Relaxed point defects in MgPbSe2 (R-3m)

Each is one defect in a periodic cell, named by the atoms that it adds and removes. Nearby atoms may have rearranged, and its site needn't be the most stable one. Unless it was free, the lattice is the bulk crystal's, which may come from another functional.

One Se vacancy (Mg14Pb14Se27, charge +2), loosely relaxed in r2SCAN+rVV10:
55
Lattice="-10.1914 3.5304 0 -2.0383 10.5912 0 -2.0383 -1.1768 -13.6644" pbc="T T T"
Se -6.096 5.91 -13.66
Se -8.115 2.32 -13.584
Se -10.185 5.825 -13.642
Mg -6.111 1.112 -12.18
Mg -8.102 4.74 -12.166
Mg -6.124 8.251 -12.164
Mg -12.277 11.784 -12.181
Mg -12.21 4.714 -12.13
Mg -4.062 4.717 -12.136
Mg -10.205 8.218 -12.127
Se -4.08 0.065 -10.738
Se -12.238 7.049 -10.689
Se -8.18 7.04 -10.71
Se -4.037 7.069 -10.709
Se -10.3 3.412 -10.557
Se -10.026 10.517 -10.555
Se -6.137 3.714 -10.545
Pb -6.123 5.959 -8.805
Pb -8.075 9.386 -8.816
Pb -4.136 9.38 -8.819
Pb -4.066 2.372 -8.712
Pb -10.195 5.891 -8.714
Pb -12.22 9.406 -8.712
Pb -8.142 2.336 -8.619
Se -2.072 1.137 -6.838
Se -8.121 4.747 -6.831
Se -4.114 4.775 -6.846
Se -10.11 8.248 -6.842
Se -8.117 11.699 -6.824
Se -12.31 11.758 -6.826
Pb -2.047 3.549 -5.05
Pb -10.185 3.526 -4.954
Pb -6.132 3.507 -4.957
Pb -10.198 10.603 -4.956
Pb -8.095 7.094 -4.85
Pb -4.155 7.09 -4.853
Pb -6.113 10.513 -4.87
Se -4.056 2.168 -3.125
Se -10.081 6 -3.115
Se -2.205 5.96 -3.12
Se -8.195 9.405 -2.962
Se -4.049 9.437 -2.959
Se -10.186 12.956 -2.981
Se -6.115 5.819 -2.933
Mg -2.087 1.145 -1.508
Mg -8.174 4.699 -1.541
Mg -4.081 4.773 -1.493
Mg -10.146 8.221 -1.493
Mg -6.106 8.223 -1.508
Mg -2.026 8.256 -1.546
Mg -8.17 11.755 -1.537
Se -2.078 3.564 -0.09
Se -10.199 3.587 -0.03
Se -10.193 10.59 -0.003
Se -6.133 10.567 -0.01

One Se vacancy (Mg14Pb14Se27, charge -2), relaxed in r2SCAN+rVV10:
55
Lattice="-10.1914 3.5304 0 -2.0383 10.5912 0 -2.0383 -1.1768 -13.6644" pbc="T T T"
Se -12.223 9.389 -13.66
Se -8.154 9.424 -13.661
Se -14.262 12.933 -13.654
Mg -6.062 1.207 -12.089
Mg -12.249 4.65 -12.119
Mg -8.13 4.735 -12.107
Mg -4.073 4.698 -12.138
Mg -10.142 8.238 -12.133
Mg -6.131 8.252 -12.097
Mg -12.221 11.76 -12.13
Se -6.076 3.541 -10.692
Se -10.1 3.554 -10.715
Se -12.194 7.038 -10.673
Se -4.049 7.036 -10.725
Se -8.178 7.082 -10.709
Se -10.198 10.608 -10.669
Se -4.057 0.003 -10.638
Pb -4.096 2.341 -8.785
Pb -8.04 2.412 -8.825
Pb -10.125 5.82 -8.77
Pb -12.23 9.438 -8.83
Pb -4.107 9.257 -8.505
Pb -8.101 9.228 -8.404
Pb -5.995 6.629 -8.221
Se -12.106 11.805 -6.894
Se -2.06 1.144 -6.82
Se -8.125 4.695 -6.762
Se -4.18 4.757 -6.812
Se -10.288 8.197 -6.785
Se -8.126 11.687 -6.837
Pb -4.157 7.267 -5.343
Pb -8.025 7.22 -5.221
Pb -6.168 10.281 -5.109
Pb -6.122 3.51 -4.902
Pb -2.152 3.489 -4.892
Pb -10.165 3.608 -4.934
Pb -10.251 10.555 -4.835
Se -6.142 5.859 -3.065
Se -4.095 2.274 -2.999
Se -2.051 5.843 -2.967
Se -10.267 5.87 -3.01
Se -8.178 9.432 -2.992
Se -4.113 9.395 -2.99
Se -10.247 12.91 -2.954
Mg -2.036 1.14 -1.576
Mg -4.133 4.665 -1.594
Mg -8.145 4.753 -1.581
Mg -10.226 8.216 -1.55
Mg -6.104 8.204 -1.58
Mg -2.106 8.211 -1.56
Mg -8.16 11.756 -1.515
Se -6.105 3.521 -0.033
Se -2.041 3.514 0
Se -4.089 7.044 -0.012
Se -8.174 7.056 -0.049

One Se vacancy (Mg14Pb14Se27, charge -1, atomic moments summing to 0.5 μB), loosely relaxed in r2SCAN+rVV10:
55
Lattice="-10.1914 3.5304 0 -2.0383 10.5912 0 -2.0383 -1.1768 -13.6644" pbc="T T T"
Se -12.212 2.352 -13.661
Se -4.088 2.354 -13.657
Se -6.114 5.883 -13.659
Se -12.226 9.417 -13.662
Mg -6.112 1.224 -12.106
Mg -12.199 4.692 -12.117
Mg -8.153 4.692 -12.105
Mg -4.084 4.684 -12.123
Mg -10.183 8.249 -12.13
Mg -6.122 8.236 -12.146
Mg -12.193 11.768 -12.113
Se -4.055 0.016 -10.693
Se -10.146 3.524 -10.679
Se -6.113 3.539 -10.655
Se -4.048 7.037 -10.69
Se -12.218 7.05 -10.675
Se -8.161 7.056 -10.691
Se -10.138 10.578 -10.664
Pb -8.139 2.377 -8.728
Pb -4.11 2.4 -8.742
Pb -10.211 5.808 -8.709
Pb -6.085 6.208 -8.658
Pb -7.97 9.313 -8.665
Pb -4.333 9.262 -8.673
Pb -12.153 9.419 -8.731
Se -4.108 4.779 -6.86
Se -2.093 1.141 -6.824
Se -8.098 4.747 -6.839
Se -10.121 8.23 -6.831
Se -8.128 11.694 -6.82
Se -12.302 11.777 -6.845
Pb -10.176 3.612 -4.96
Pb -7.905 7.213 -4.991
Pb -4.304 7.187 -5.039
Pb -6.146 10.283 -5.005
Pb -6.087 3.479 -4.93
Pb -2.05 3.515 -4.941
Pb -10.273 10.581 -4.938
Se -4.072 2.34 -3.012
Se -10.236 5.888 -3.003
Se -6.137 5.864 -2.983
Se -2.073 5.89 -2.993
Se -8.185 9.438 -2.978
Se -4.07 9.413 -2.985
Se -10.2 12.951 -2.995
Mg -2.03 1.188 -1.564
Mg -8.184 4.72 -1.556
Mg -4.074 4.666 -1.562
Mg -10.233 8.234 -1.558
Mg -6.11 8.239 -1.525
Mg -2.043 8.218 -1.541
Mg -8.147 11.789 -1.541
Se -6.1 3.523 -0.011
Se -8.169 7.06 -0.016
Se -6.111 10.583 -0.01

One Se vacancy (Mg14Pb14Se27, charge -3, atomic moments summing to 0.6 μB), loosely relaxed in r2SCAN+rVV10:
55
Lattice="-10.1914 3.5304 0 -2.0383 10.5912 0 -2.0383 -1.1768 -13.6644" pbc="T T T"
Se -4.062 2.34 -13.655
Mg -6.097 1.225 -12.093
Mg -12.232 4.685 -12.13
Mg -8.098 4.723 -12.103
Mg -4.073 4.704 -12.109
Mg -10.137 8.223 -12.121
Mg -6.097 8.216 -12.077
Mg -12.245 11.733 -12.136
Se -10.102 3.567 -10.758
Se -4.019 7.053 -10.752
Se -4.051 0.011 -10.686
Se -6.09 3.522 -10.683
Se -12.194 7.044 -10.668
Se -8.162 7.078 -10.744
Se -10.196 10.583 -10.67
Pb -8.1 2.409 -8.793
Pb -4.106 2.405 -8.765
Pb -10.063 5.844 -8.775
Pb -12.334 9.446 -8.776
Pb -8.115 9.337 -8.659
Pb -4.149 9.321 -8.65
Pb -6.12 7.289 -7.519
Se -2.022 1.162 -6.897
Se -10.264 8.231 -6.875
Se -8.144 11.708 -6.872
Se -12.168 11.769 -6.859
Se -4.137 4.689 -6.798
Se -8.18 4.605 -6.743
Pb -6.086 10.136 -5.304
Pb -8.091 7.095 -5.087
Pb -2.131 3.458 -4.976
Pb -10.192 3.566 -4.961
Pb -4.124 7.15 -5.044
Pb -6.093 3.47 -4.941
Pb -10.234 10.536 -4.925
Se -4.092 2.341 -2.991
Se -10.259 5.812 -2.96
Se -6.143 5.843 -3.03
Se -2 5.821 -2.97
Se -8.132 9.422 -3.046
Se -4.154 9.366 -2.988
Se -10.24 12.898 -2.986
Mg -2.068 1.163 -1.577
Mg -4.092 4.638 -1.589
Mg -8.181 4.698 -1.571
Mg -10.171 8.2 -1.588
Mg -6.133 8.211 -1.576
Mg -2.075 8.195 -1.573
Mg -8.134 11.749 -1.571
Se -8.171 7.052 -0.055
Se -6.129 3.504 -0.035
Se -4.076 7.022 -0.033
Se -10.15 10.545 -0.026
Se -6.102 10.605 -0.009
Se -2.052 10.555 -0.014

One Mg vacancy (Mg13Pb14Se28, charge -2), loosely relaxed in r2SCAN+rVV10:
55
Lattice="-10.1914 3.5304 0 -2.0383 10.5912 0 -2.0383 -1.1768 -13.6644" pbc="T T T"
Se -8.153 2.353 -13.653
Mg -6.105 1.145 -12.159
Mg -12.228 4.67 -12.152
Mg -8.118 4.733 -12.158
Mg -4.108 4.735 -12.152
Mg -10.148 8.258 -12.156
Mg -12.26 11.785 -12.159
Se -10.156 3.529 -10.674
Se -6.103 3.515 -10.673
Se -12.218 7.065 -10.732
Se -10.196 10.598 -10.682
Se -4.071 0.112 -10.598
Se -8.218 7.015 -10.604
Se -3.988 7.022 -10.598
Pb -4.054 2.353 -8.792
Pb -10.178 5.915 -8.794
Pb -6.107 5.922 -8.81
Pb -12.24 9.414 -8.794
Pb -8.125 9.402 -8.81
Pb -4.101 9.408 -8.811
Pb -8.141 2.354 -8.715
Se -8.163 4.703 -6.851
Se -6.119 8.241 -6.862
Se -2.068 1.146 -6.777
Se -6.092 1.177 -6.838
Se -4.093 4.772 -6.775
Se -10.146 8.22 -6.797
Se -12.236 11.767 -6.847
Pb -2.043 3.538 -4.966
Pb -10.202 3.535 -4.949
Pb -6.117 3.535 -4.927
Pb -8.17 7.06 -4.925
Pb -4.092 7.059 -4.933
Pb -10.191 10.577 -4.942
Pb -6.117 10.595 -4.93
Se -4.08 2.369 -3.004
Se -10.206 5.89 -3.008
Se -6.131 5.887 -2.983
Se -2.041 5.902 -3.01
Se -8.184 9.389 -2.996
Se -10.192 12.919 -2.997
Se -4.089 9.437 -2.929
Mg -8.165 4.696 -1.525
Mg -4.087 4.718 -1.523
Mg -10.204 8.238 -1.547
Mg -8.15 11.767 -1.525
Mg -2.036 1.124 -1.441
Mg -6.072 8.267 -1.442
Mg -2.092 8.267 -1.446
Se -2.016 3.496 -0.012
Se -10.069 3.608 -0.026
Se -4.073 6.917 -0.031
Se -8.135 7.102 0
Se -10.241 10.588 -0.003
Se -6.238 10.667 -0.033

One Pb vacancy (Mg14Pb13Se28, charge -2), relaxed in r2SCAN+rVV10:
55
Lattice="-10.1914 3.5304 0 -2.0383 10.5912 0 -2.0383 -1.1768 -13.6644" pbc="T T T"
Se -8.128 2.333 -13.66
Se -4.07 2.391 -13.653
Se -6.148 5.885 -13.66
Mg -6.052 1.163 -12.091
Mg -12.219 4.686 -12.085
Mg -8.191 4.665 -12.096
Mg -4.079 4.764 -12.093
Mg -10.185 8.24 -12.131
Mg -6.084 8.247 -12.077
Mg -12.24 11.782 -12.083
Se -4.071 0.003 -10.696
Se -10.173 3.53 -10.687
Se -4.064 7.049 -10.687
Se -12.211 7.072 -10.66
Se -8.157 7.059 -10.67
Se -10.173 10.587 -10.663
Se -6.103 3.535 -10.623
Pb -8.252 2.37 -8.758
Pb -8.041 9.413 -8.752
Pb -4.028 2.259 -8.749
Pb -10.234 5.797 -8.742
Pb -6.046 5.97 -8.749
Pb -12.27 9.511 -8.745
Se -6.13 1.191 -6.863
Se -4.083 4.69 -6.853
Se -10.188 8.234 -6.884
Se -2.033 1.135 -6.796
Se -8.13 4.71 -6.846
Se -6.073 8.268 -6.795
Se -12.279 11.793 -6.807
Pb -10.21 3.531 -4.974
Pb -2.022 3.469 -5.009
Pb -8.122 7.117 -5.013
Pb -4.07 7.073 -4.977
Pb -10.271 10.597 -5.027
Pb -6.122 10.583 -4.978
Pb -6.122 3.528 -4.928
Se -4.078 2.371 -2.986
Se -10.222 5.877 -2.976
Se -6.14 5.871 -2.988
Se -2.047 5.909 -2.978
Se -8.15 9.402 -2.978
Se -4.084 9.416 -2.996
Se -10.184 12.936 -2.985
Mg -8.162 4.704 -1.55
Mg -10.202 8.242 -1.556
Mg -2.035 1.187 -1.544
Mg -4.075 4.718 -1.542
Mg -6.133 8.239 -1.547
Mg -2.047 8.221 -1.547
Mg -8.148 11.759 -1.545
Se -8.172 7.057 -0.001
Se -10.172 10.593 0.001
Se -6.114 10.579 -0.007
Se -2.039 10.576 -0.007

One interstitial Se atom (Mg14Pb14Se29, charge -2), relaxed in r2SCAN+rVV10:
57
Lattice="-10.1914 3.5304 0 -2.0383 10.5912 0 -2.0383 -1.1768 -13.6644" pbc="T T T"
Se -8.133 2.358 -13.637
Se -4.025 2.366 -13.634
Se -10.202 5.86 -13.63
Se -6.099 5.905 -13.608
Se -12.282 9.396 -13.612
Se -8.166 9.414 -13.612
Mg -11.963 11.599 -12.194
Se -3.906 9.365 -12.137
Mg -6.215 1.186 -12.044
Mg -4.068 4.62 -12.02
Mg -8.043 4.779 -12.046
Mg -12.181 4.867 -12.045
Mg -10.203 8.224 -12.038
Mg -6.203 8.198 -12.044
Se -6.095 3.456 -10.676
Se -8.141 7.142 -10.664
Se -12.176 7.04 -10.615
Se -10.242 10.585 -10.613
Se -4.341 0.108 -10.504
Se -9.826 3.848 -10.359
Se -4.173 6.669 -10.338
Pb -4.014 9.394 -9.201
Pb -4.025 2.327 -8.627
Pb -8.144 2.392 -8.568
Pb -6.246 5.772 -8.613
Pb -8.156 9.421 -8.638
Pb -10.162 5.949 -8.513
Pb -12.23 9.447 -8.541
Se -5.992 8.293 -7.042
Se -4.123 4.679 -6.935
Se -1.984 1.117 -6.791
Se -12.283 11.828 -6.788
Se -8.152 11.771 -6.791
Se -10.137 8.272 -6.639
Se -8.288 4.647 -6.532
Pb -4.109 7.004 -5.065
Pb -2.033 3.499 -5.043
Pb -8.027 7.166 -4.967
Pb -10.241 10.623 -4.953
Pb -6.126 10.553 -5.018
Pb -6.111 3.53 -4.947
Pb -10.249 3.545 -4.374
Se -10.1 6.266 -3.227
Se -4.443 9.107 -3.214
Se -9.916 12.842 -3.076
Se -4.024 2.363 -2.973
Se -2.092 5.904 -2.968
Se -6.12 5.808 -2.916
Se -8.173 9.486 -2.904
Mg -10.202 8.328 -1.562
Mg -4.063 4.72 -1.544
Mg -8.069 4.758 -1.55
Mg -2.095 8.07 -1.533
Mg -6.23 8.166 -1.537
Mg -8.04 11.76 -1.546
Mg -2.288 1.343 -1.415
Se -10.351 3.567 -1.429

One interstitial Mg atom (Mg15Pb14Se28, charge +2), loosely relaxed in r2SCAN+rVV10:
57
Lattice="-10.1914 3.5304 0 -2.0383 10.5912 0 -2.0383 -1.1768 -13.6644" pbc="T T T"
Mg -12.226 5.09 -12.274
Mg -6.447 8.055 -12.279
Mg -11.886 11.565 -12.261
Mg -6.108 1.202 -12.17
Mg -8.125 4.693 -12.168
Mg -4.095 4.702 -12.175
Mg -10.181 8.236 -12.129
Mg -4.069 9.414 -11.129
Se -4.126 0.04 -10.72
Se -6.1 3.53 -10.677
Se -10.121 3.559 -10.714
Se -8.206 6.999 -10.668
Se -4.075 6.994 -10.722
Se -12.235 7.153 -10.668
Se -10.097 10.556 -10.658
Pb -8.115 2.352 -8.733
Pb -4.076 2.379 -8.731
Pb -10.223 5.889 -8.701
Pb -6.12 5.864 -8.729
Pb -8.117 9.377 -8.697
Pb -12.209 9.458 -8.697
Pb -4.071 9.418 -8.17
Se -8.171 4.707 -6.861
Se -8.139 11.748 -6.866
Se -2.051 1.214 -6.759
Se -4.065 4.715 -6.844
Se -6.134 8.2 -6.754
Se -10.197 8.251 -6.849
Se -12.189 11.78 -6.763
Pb -6.128 3.524 -4.991
Pb -2.051 3.581 -4.877
Pb -8.216 7.009 -4.89
Pb -4.075 7.03 -4.862
Pb -10.139 10.58 -4.889
Pb -6.139 10.603 -4.868
Pb -10.17 3.544 -4.841
Se -4.092 2.365 -3.015
Se -10.217 5.878 -2.965
Se -6.135 5.864 -3.021
Se -2.033 5.901 -2.996
Se -8.161 9.396 -3.026
Se -4.078 9.418 -2.982
Se -10.198 12.954 -2.982
Mg -4.086 4.709 -1.593
Mg -10.178 8.241 -1.575
Mg -6.121 8.228 -1.602
Mg -8.161 11.754 -1.593
Mg -2.088 1.185 -1.54
Mg -8.139 4.717 -1.53
Mg -2.03 8.234 -1.535
Se -4.106 7.031 -0.059
Se -10.174 10.563 -0.051
Se -6.148 10.595 -0.056
Se -0.007 0.007 -0.008
Se -6.073 3.521 -0.05
Se -2.052 3.573 -0.049
Se -8.129 7.087 -0.05

One interstitial Pb atom (Mg14Pb15Se28, charge +2), loosely relaxed in r2SCAN+rVV10:
57
Lattice="-10.1914 3.5304 0 -2.0383 10.5912 0 -2.0383 -1.1768 -13.6644" pbc="T T T"
Se -8.174 2.385 -13.556
Se -4.08 2.369 -13.56
Se -4.124 9.347 -13.595
Se -12.15 9.399 -13.569
Se -10.406 5.689 -13.492
Se -5.913 5.75 -13.486
Se -8.128 9.677 -13.478
Mg -12.236 11.761 -12.086
Mg -6.103 1.298 -12.008
Mg -12.344 4.619 -12.032
Mg -8.171 4.615 -11.99
Mg -3.968 4.684 -12.025
Mg -10.248 8.306 -11.975
Mg -6.035 8.282 -11.988
Se -8.16 7.055 -10.746
Se -10.243 3.49 -10.552
Se -12.227 7.049 -10.572
Se -4.044 7.08 -10.568
Se -4.08 -0.003 -10.534
Se -6.093 3.578 -10.517
Se -10.164 10.597 -10.536
Pb -8.164 2.357 -8.766
Pb -10.154 5.907 -8.777
Pb -4.048 2.335 -8.695
Pb -12.256 9.412 -8.731
Pb -8.161 9.387 -8.653
Pb -6.109 5.92 -8.643
Pb -4.065 9.411 -8.612
Se -1.955 1.233 -6.774
Se -8.172 4.669 -6.825
Se -4.117 4.667 -6.813
Se -10.26 8.253 -6.79
Se -12.182 11.764 -6.799
Se -8.189 11.773 -6.846
Se -6.118 8.248 -6.529
Pb -8.505 6.861 -5.085
Pb -3.751 6.862 -5.058
Pb -6.116 10.986 -5.092
Pb -6.181 3.567 -4.859
Pb -10.199 3.454 -4.841
Pb -2.055 3.53 -4.78
Pb -10.127 10.595 -4.843
Mg -6.136 8.236 -3.923
Se -6.133 5.823 -2.972
Se -8.198 9.443 -2.959
Se -4.048 9.431 -2.983
Se -4.112 2.418 -2.905
Se -10.255 5.841 -2.918
Se -1.98 5.877 -2.894
Se -10.194 12.937 -2.891
Mg -2.086 1.193 -1.447
Mg -8.185 4.674 -1.437
Mg -4.056 4.72 -1.432
Mg -10.191 8.188 -1.425
Mg -2.032 8.217 -1.444
Mg -8.141 11.798 -1.43
Pb -6.134 8.236 -0.977

Se in place of one Mg atom (Mg13Pb14Se29, charge +2), relaxed in r2SCAN+rVV10:
56
Lattice="-10.1914 3.5304 0 -2.0383 10.5912 0 -2.0383 -1.1768 -13.6644" pbc="T T T"
Se -4.082 2.361 -13.657
Se -6.126 5.905 -13.657
Se -12.217 9.427 -13.659
Se -4.129 9.4 -13.663
Mg -12.182 4.728 -12.158
Mg -4.077 4.671 -12.154
Mg -6.136 1.198 -12.148
Mg -8.146 4.682 -12.135
Mg -10.221 8.257 -12.146
Mg -12.191 11.787 -12.136
Se -6.114 8.266 -12.044
Se -10.189 3.533 -10.675
Se -6.095 3.522 -10.664
Se -12.226 7.062 -10.655
Se -8.114 7.098 -10.71
Se -4.125 7.083 -10.718
Se -6.095 10.504 -10.739
Se -10.177 10.59 -10.669
Pb -8.139 2.363 -8.736
Pb -4.081 2.373 -8.714
Pb -10.218 5.867 -8.689
Pb -6.1 5.85 -8.671
Pb -12.213 9.422 -8.721
Pb -8.168 9.44 -8.669
Pb -4.031 9.417 -8.635
Se -2.013 1.21 -6.86
Se -4.049 4.616 -6.907
Se -10.237 8.28 -6.897
Se -6.117 1.184 -6.809
Se -8.149 4.726 -6.821
Se -6.12 8.217 -6.812
Se -12.211 11.755 -6.822
Pb -10.204 3.531 -4.919
Pb -6.128 3.525 -4.932
Pb -2.04 3.534 -4.877
Pb -8.179 7.068 -4.929
Pb -4.067 7.062 -4.931
Pb -10.196 10.61 -4.892
Pb -6.13 10.575 -4.931
Se -4.08 2.316 -3.003
Se -10.2 5.864 -2.963
Se -6.11 5.919 -3.02
Se -2.052 5.874 -2.969
Se -8.137 9.428 -2.972
Se -4.073 9.375 -3.037
Se -10.226 12.989 -2.984
Mg -4.068 4.621 -1.578
Mg -8.076 4.78 -1.585
Mg -8.251 11.802 -1.582
Mg -2.037 1.171 -1.548
Mg -10.193 8.235 -1.515
Mg -6.111 8.23 -1.545
Mg -2.049 8.225 -1.539
Se -6.109 3.525 -0.026
Se -8.145 7.055 0.001
Se -6.061 10.573 -0.011

Se in place of one Mg atom (Mg13Pb14Se29, charge -2), relaxed in r2SCAN+rVV10:
56
Lattice="-10.1914 3.5304 0 -2.0383 10.5912 0 -2.0383 -1.1768 -13.6644" pbc="T T T"
Se -10.131 6.025 -13.652
Se -8.245 2.295 -13.594
Se -4.018 2.262 -13.643
Se -12.318 9.406 -13.641
Se -6.149 4.946 -13.223
Mg -10.11 8.309 -12.16
Mg -12.31 11.788 -12.177
Mg -6.135 1.17 -12.131
Mg -12.243 4.693 -12.13
Mg -3.896 4.633 -12.002
Mg -8.426 4.68 -12.044
Se -12.161 7.045 -10.665
Se -4.08 0.073 -10.586
Se -10.245 3.522 -10.599
Se -8.234 7.007 -10.58
Se -3.973 7.011 -10.592
Se -10.215 10.59 -10.644
Se -6.099 3.378 -10.452
Pb -6.109 5.901 -8.799
Pb -12.232 9.433 -8.751
Pb -8.143 9.407 -8.807
Pb -4.154 9.387 -8.757
Pb -4.05 2.309 -8.729
Pb -10.157 5.909 -8.698
Pb -8.164 2.341 -8.647
Se -8.125 4.739 -6.871
Se -6.135 8.244 -6.852
Se -6.13 1.217 -6.814
Se -4.087 4.783 -6.765
Se -12.28 11.77 -6.782
Se -2.057 1.162 -6.724
Se -10.13 8.237 -6.742
Pb -10.203 3.589 -4.972
Pb -6.094 3.595 -4.959
Pb -2.042 3.568 -4.961
Pb -10.217 10.626 -4.953
Pb -6.119 10.604 -4.974
Pb -8.162 7.084 -4.898
Pb -4.105 7.096 -4.93
Se -4.087 9.591 -3.106
Se -4.099 2.371 -3.038
Se -10.188 5.954 -3.006
Se -8.226 9.429 -2.993
Se -10.165 12.981 -3.002
Se -6.066 5.96 -2.868
Se -2.093 5.96 -2.923
Mg -4.08 4.586 -1.644
Mg -1.949 8.378 -1.571
Mg -8.096 4.806 -1.512
Mg -10.241 8.268 -1.514
Mg -6.17 8.458 -1.526
Mg -8.224 11.846 -1.51
Mg -2.014 1.179 -1.438
Se -9.989 3.791 -0.06
Se -6.315 10.843 -0.068
Se -4.025 8.377 -0.014

Se in place of one Mg atom (Mg13Pb14Se29, charge -4), relaxed in r2SCAN+rVV10:
56
Lattice="-10.1914 3.5304 0 -2.0383 10.5912 0 -2.0383 -1.1768 -13.6644" pbc="T T T"
Se -6.085 8.154 -12.677
Mg -6.185 1.2 -12.179
Mg -4.12 4.616 -12.167
Mg -8.142 4.653 -12.184
Mg -12.203 11.8 -12.177
Mg -12.137 4.727 -12.137
Mg -10.196 8.306 -12.145
Se -12.23 7.072 -10.825
Se -10.112 3.546 -10.656
Se -6.113 3.464 -10.69
Se -10.239 10.615 -10.673
Se -4.091 0.248 -10.568
Se -8.331 6.933 -10.528
Se -3.897 6.929 -10.538
Pb -6.105 5.908 -8.805
Pb -8.117 9.379 -8.8
Pb -4.119 9.397 -8.845
Pb -4.072 2.393 -8.737
Pb -10.251 5.885 -8.72
Pb -12.203 9.393 -8.726
Pb -8.14 2.347 -8.648
Se -6.09 8.209 -7.016
Se -8.246 4.724 -6.88
Se -8.098 11.7 -6.86
Se -12.278 11.809 -6.937
Se -2.168 1.067 -6.801
Se -10.103 8.203 -6.755
Se -4.068 4.866 -6.728
Pb -6.142 3.526 -4.964
Pb -2.042 3.497 -4.989
Pb -10.27 3.57 -4.92
Pb -8.119 7.093 -4.903
Pb -4.048 7.089 -4.88
Pb -6.105 10.483 -4.894
Pb -10.242 10.585 -4.935
Se -4.201 2.262 -3.2
Se -8.204 2.435 -3.132
Se -6.006 5.814 -3.115
Se -2.069 5.758 -3.129
Se -10.061 5.945 -3.121
Se -8.336 9.48 -3.079
Se -4.097 9.469 -2.743
Mg -4.04 4.363 -1.69
Mg -7.941 4.88 -1.678
Mg -8.442 11.871 -1.665
Mg -10.217 8.233 -1.599
Mg -2.459 8.425 -0.812
Mg -5.683 8.468 -0.761
Mg -2.013 0.658 -0.679
Se -4.058 6.333 -0.162
Se -6.68 10.92 -0.151
Se -1.937 3.3 -0.11
Se -9.633 3.913 -0.117
Se -7.984 7.268 -0.077
Se -10.446 10.622 -0.08
Se -6.144 3.514 -0.044

Se in place of one Mg atom (Mg13Pb14Se29, charge +1, atomic moments summing to 0.7 μB), loosely relaxed in r2SCAN+rVV10:
56
Lattice="-10.1914 3.5304 0 -2.0383 10.5912 0 -2.0383 -1.1768 -13.6644" pbc="T T T"
Se -10.157 5.941 -13.663
Se -8.12 9.417 -13.661
Se -12.236 9.453 -13.652
Se -6.14 5.837 -13.64
Mg -6.13 1.178 -12.181
Mg -12.136 4.714 -12.217
Mg -4.1 4.68 -12.172
Mg -12.2 11.83 -12.205
Mg -8.152 4.681 -12.118
Mg -10.215 8.239 -12.123
Se -6.076 8.311 -11.956
Se -4.004 -0.094 -10.786
Se -10.184 3.493 -10.685
Se -6.082 3.482 -10.65
Se -12.274 7.065 -10.673
Se -4.144 7.149 -10.741
Se -10.18 10.587 -10.679
Se -8.34 6.954 -10.529
Pb -8.147 2.348 -8.74
Pb -4.079 2.369 -8.674
Pb -10.263 5.843 -8.715
Pb -6.147 5.871 -8.711
Pb -12.209 9.415 -8.733
Pb -8.181 9.39 -8.718
Pb -4.027 9.43 -8.598
Se -4.07 4.636 -6.932
Se -10.243 8.263 -6.945
Se -8.167 4.719 -6.833
Se -6.118 8.21 -6.837
Se -12.22 11.751 -6.823
Se -8.164 11.752 -6.809
Se -2.076 1.169 -6.727
Pb -10.201 3.531 -4.908
Pb -6.124 3.51 -4.939
Pb -2.052 3.547 -4.877
Pb -8.178 7.074 -4.938
Pb -4.071 7.069 -4.918
Pb -10.189 10.592 -4.878
Pb -6.137 10.573 -4.909
Se -4.064 2.323 -2.999
Se -10.214 5.909 -3.041
Se -6.135 5.918 -3.028
Se -2.059 5.908 -2.961
Se -4.071 9.368 -2.994
Se -10.171 12.937 -3.038
Se -8.172 9.406 -2.949
Mg -8.084 4.768 -1.59
Mg -8.198 11.783 -1.553
Mg -2 1.165 -1.518
Mg -4.062 4.678 -1.541
Mg -10.196 8.249 -1.518
Mg -6.098 8.236 -1.507
Mg -2.037 8.265 -1.502
Se -10.001 3.669 -0.162
Se -6.059 3.53 -0.031
Se -2.014 3.533 -0.01

Se in place of one Mg atom (Mg13Pb14Se29, charge -3, atomic moments summing to 0.6 μB), loosely relaxed in r2SCAN+rVV10:
56
Lattice="-10.1914 3.5304 0 -2.0383 10.5912 0 -2.0383 -1.1768 -13.6644" pbc="T T T"
Se -12.355 9.357 -13.652
Se -8.248 2.265 -13.626
Se -11.77 2.863 -13.606
Se -6.275 5.087 -13.534
Se -5.662 7.781 -13.395
Mg -6.155 1.202 -12.163
Mg -10.176 8.319 -12.162
Mg -12.303 11.769 -12.171
Mg -8.322 4.639 -12.078
Mg -4.11 4.651 -12.128
Mg -12.231 4.818 -12.051
Se -12.252 7.1 -10.717
Se -4.116 0.111 -10.61
Se -6.119 3.443 -10.568
Se -8.25 7.018 -10.594
Se -3.959 6.992 -10.552
Se -10.248 10.612 -10.646
Se -10.183 3.568 -10.547
Pb -4.105 2.327 -8.769
Pb -6.131 5.912 -8.813
Pb -8.162 9.407 -8.813
Pb -4.158 9.387 -8.798
Pb -8.153 2.365 -8.654
Pb -10.193 5.938 -8.732
Pb -12.244 9.437 -8.746
Se -8.189 4.75 -6.882
Se -6.15 8.221 -6.893
Se -12.283 11.792 -6.852
Se -2.101 1.146 -6.764
Se -6.117 1.184 -6.821
Se -4.105 4.754 -6.766
Se -10.152 8.248 -6.721
Pb -2.052 3.509 -4.956
Pb -10.243 3.577 -4.974
Pb -4.103 7.073 -4.967
Pb -6.114 3.561 -4.919
Pb -6.131 10.546 -4.93
Pb -10.197 10.587 -4.904
Pb -8.183 7.069 -4.845
Se -4.172 2.328 -3.109
Se -4.114 9.491 -3.053
Se -10.176 5.911 -3.03
Se -6.048 5.919 -2.981
Se -2.089 5.889 -2.979
Se -8.26 9.432 -3.027
Se -10.261 12.982 -2.956
Mg -4.073 4.467 -1.625
Mg -8 4.862 -1.58
Mg -2.021 8.207 -1.575
Mg -8.304 11.821 -1.557
Mg -10.204 8.219 -1.526
Mg -1.932 0.816 -1.078
Mg -5.804 8.371 -1.149
Se -6.44 10.852 -0.082
Se -1.996 3.392 -0.043
Se -8.019 7.266 -0.018
